Relaxed surfaces of AsSi2Pt6 (I4/mmm)

Miller indices refer to the conventional cell with roughly a = 3.9 Å, c = 18.6 Å. A slab's termination, or an adsorbate's site, needn't be the most stable one. Unless it was free, the lattice is the bulk crystal's, which may come from another functional.

A (001) slab (2 As, 12 Pt and 4 Si atoms), relaxed in r2SCAN:
18
Lattice="5.5382 0 0 0 5.5382 0 0 0 23.6581" pbc="T T F"
As 0 0 7.411
Pt 1.413 1.409 8.855
Pt 4.126 1.409 8.855
Pt 1.413 4.129 8.855
Pt 4.126 4.129 8.855
Si 2.769 0 10.295
Si 0 2.769 10.296
Pt 1.384 1.385 11.829
Pt 4.154 1.385 11.829
Pt 1.384 4.154 11.829
Pt 4.154 4.154 11.829
Si 0 0 13.363
Si 2.769 2.769 13.363
Pt 1.413 1.36 14.803
Pt 4.126 1.36 14.803
Pt 1.413 4.178 14.803
Pt 4.126 4.178 14.803
As 0 2.769 16.247

A (001) slab with H added as an adsorbate (2 As, 1 H, 12 Pt and 4 Si atoms), relaxed in r2SCAN with the first 11 atoms held:
19
Lattice="5.5382 0 0 0 5.5382 0 0 0 23.6581" pbc="T T F"
As 0 0 6.161
Pt 1.413 1.409 7.605
Pt 4.126 1.409 7.605
Pt 1.413 4.129 7.605
Pt 4.126 4.129 7.605
Si 2.769 0 9.045
Si 0 2.769 9.046
Pt 1.384 1.385 10.579
Pt 4.154 1.385 10.579
Pt 1.384 4.154 10.579
Pt 4.154 4.154 10.579
Si 0 0.001 12.101
Si 2.769 2.769 12.102
Pt 1.395 1.379 13.577
Pt 4.143 1.379 13.577
Pt 1.395 4.16 13.578
Pt 4.143 4.16 13.578
H 2.768 5.529 13.896
As 0 2.768 15.072

A (001) slab with H added as an adsorbate (2 As, 1 H, 12 Pt and 4 Si atoms), relaxed in r2SCAN with the first 11 atoms held:
19
Lattice="5.5382 0 0 0 5.5382 0 0 0 23.6581" pbc="T T F"
As 0 0 6.161
Pt 1.413 1.409 7.605
Pt 4.126 1.409 7.605
Pt 1.413 4.129 7.605
Pt 4.126 4.129 7.605
Si 2.769 0 9.045
Si 0 2.769 9.046
Pt 1.384 1.385 10.579
Pt 4.154 1.385 10.579
Pt 1.384 4.154 10.579
Pt 4.154 4.154 10.579
Si 5.535 0 12.098
Si 2.745 2.769 12.088
Pt 1.401 1.371 13.543
Pt 1.401 4.167 13.543
Pt 4.129 1.394 13.578
Pt 4.129 4.144 13.578
H 3.59 0 14.472
As 0.049 2.769 15.053

A (001) slab with S added as an adsorbate (2 As, 12 Pt, 1 S and 4 Si atoms), relaxed in r2SCAN with the first 11 atoms held:
19
Lattice="5.5382 0 0 0 5.5382 0 0 0 23.6581" pbc="T T F"
As 0 0 6.161
Pt 1.413 1.409 7.605
Pt 4.126 1.409 7.605
Pt 1.413 4.129 7.605
Pt 4.126 4.129 7.605
Si 2.769 0 9.045
Si 0 2.769 9.046
Pt 1.384 1.385 10.579
Pt 4.154 1.385 10.579
Pt 1.384 4.154 10.579
Pt 4.154 4.154 10.579
Si 0 0 12.049
Si 2.769 2.769 12.051
Pt 1.393 1.38 13.56
Pt 4.145 1.38 13.561
Pt 1.393 4.158 13.56
Pt 4.145 4.158 13.561
S 2.768 0 15.014
As 0.001 2.769 15.106

A (001) slab (2 As, 12 Pt and 4 Si atoms), relaxed in HSE06+D4 with the first 11 atoms held:
18
Lattice="5.5382 0 0 0 5.5382 0 0 0 23.6581" pbc="T T F"
As 0 0 6.161
Pt 1.413 1.409 7.605
Pt 4.126 1.409 7.605
Pt 1.413 4.129 7.605
Pt 4.126 4.129 7.605
Si 2.769 0 9.045
Si 0 2.769 9.046
Pt 1.384 1.385 10.579
Pt 4.154 1.385 10.579
Pt 1.384 4.154 10.579
Pt 4.154 4.154 10.579
Si 0 0 12.088
Si 2.769 2.769 12.094
Pt 1.407 1.365 13.507
Pt 4.131 1.365 13.507
Pt 1.407 4.173 13.507
Pt 4.131 4.173 13.507
As 0 2.769 14.938

A (001) slab with H added as an adsorbate (2 As, 1 H, 12 Pt and 4 Si atoms), relaxed in HSE06+D4 with the first 11 atoms held:
19
Lattice="5.5382 0 0 0 5.5382 0 0 0 23.6581" pbc="T T F"
As 0 0 6.161
Pt 1.413 1.409 7.605
Pt 4.126 1.409 7.605
Pt 1.413 4.129 7.605
Pt 4.126 4.129 7.605
Si 2.769 0 9.045
Si 0 2.769 9.046
Pt 1.384 1.385 10.579
Pt 4.154 1.385 10.579
Pt 1.384 4.154 10.579
Pt 4.154 4.154 10.579
Si 0 0 12.061
Si 2.769 2.769 12.062
Pt 1.396 1.38 13.521
Pt 4.142 1.38 13.521
Pt 1.396 4.157 13.523
Pt 4.143 4.157 13.523
H 2.768 0.004 13.798
As 0 2.766 14.997

A (001) slab with S added as an adsorbate (2 As, 12 Pt, 1 S and 4 Si atoms), relaxed in HSE06+D4 with the first 11 atoms held:
19
Lattice="5.5382 0 0 0 5.5382 0 0 0 23.6581" pbc="T T F"
As 0 0 6.161
Pt 1.413 1.409 7.605
Pt 4.126 1.409 7.605
Pt 1.413 4.129 7.605
Pt 4.126 4.129 7.605
Si 2.769 0 9.045
Si 0 2.769 9.046
Pt 1.384 1.385 10.579
Pt 4.154 1.385 10.579
Pt 1.384 4.154 10.579
Pt 4.154 4.154 10.579
Si 0 0 12.013
Si 2.769 2.769 12.014
Pt 1.397 1.378 13.503
Pt 4.141 1.378 13.504
Pt 1.397 4.16 13.503
Pt 4.141 4.16 13.504
S 2.768 0 14.934
As 0.001 2.769 15.021
